Relaxed crystal structures

NaBi3Se5 (C2/m), relaxed in r2SCAN+rVV10:
{"group": "C2/m", "cell": {"a": 14.002, "b": 4.164, "c": 17.464, "beta": 95.43}, "sites": [["Na", "2a", 0, 0, 0], ["Na", "2d", 0, 0.5, 0.5], ["Bi", "4i", 0.0187, 0, 0.2863], ["Bi", "4i", 0.2437, 0, 0.6103], ["Bi", "4i", 0.2813, 0, 0.1072], ["Se", "4i", 0.0777, 0, 0.8584], ["Se", "4i", 0.1358, 0, 0.4478], ["Se", "4i", 0.3499, 0, 0.9665], ["Se", "4i", 0.353, 0, 0.7566], ["Se", "4i", 0.3891, 0, 0.3452]]}

NaW3Se3 (P63/m), relaxed in r2SCAN+rVV10:
{"group": "P6_3/m", "cell": {"a": 8.712, "c": 4.46}, "sites": [["Na", "2c", "1/3", "2/3", 0.25], ["W", "6h", 0.0445, 0.1931, 0.25], ["Se", "6h", 0.389, 0.3004, 0.25]]}

NaMo3Se3 (Pnma), relaxed in r2SCAN+rVV10:
{"group": "Pnma", "cell": {"a": 8.622, "b": 4.475, "c": 15.85}, "sites": [["Na", "4c", 0.0053, 0.25, 0.1463], ["Mo", "4c", 0.0566, 0.25, 0.5911], ["Mo", "4c", 0.1157, 0.25, 0.4277], ["Mo", "4c", 0.3279, 0.25, 0.0181], ["Se", "4c", 0.2683, 0.25, 0.8556], ["Se", "4c", 0.3449, 0.25, 0.538], ["Se", "4c", 0.3838, 0.25, 0.1806]]}

NaMo3Se3 (P63/mmc), relaxed in r2SCAN+rVV10:
{"group": "P6_3/mmc", "cell": {"a": 9.01, "c": 4.467}, "sites": [["Na", "2c", "1/3", "2/3", 0.25], ["Mo", "6h", 0.0977, 0.1954, 0.25], ["Se", "6h", 0.8063, 0.6126, 0.25]]}
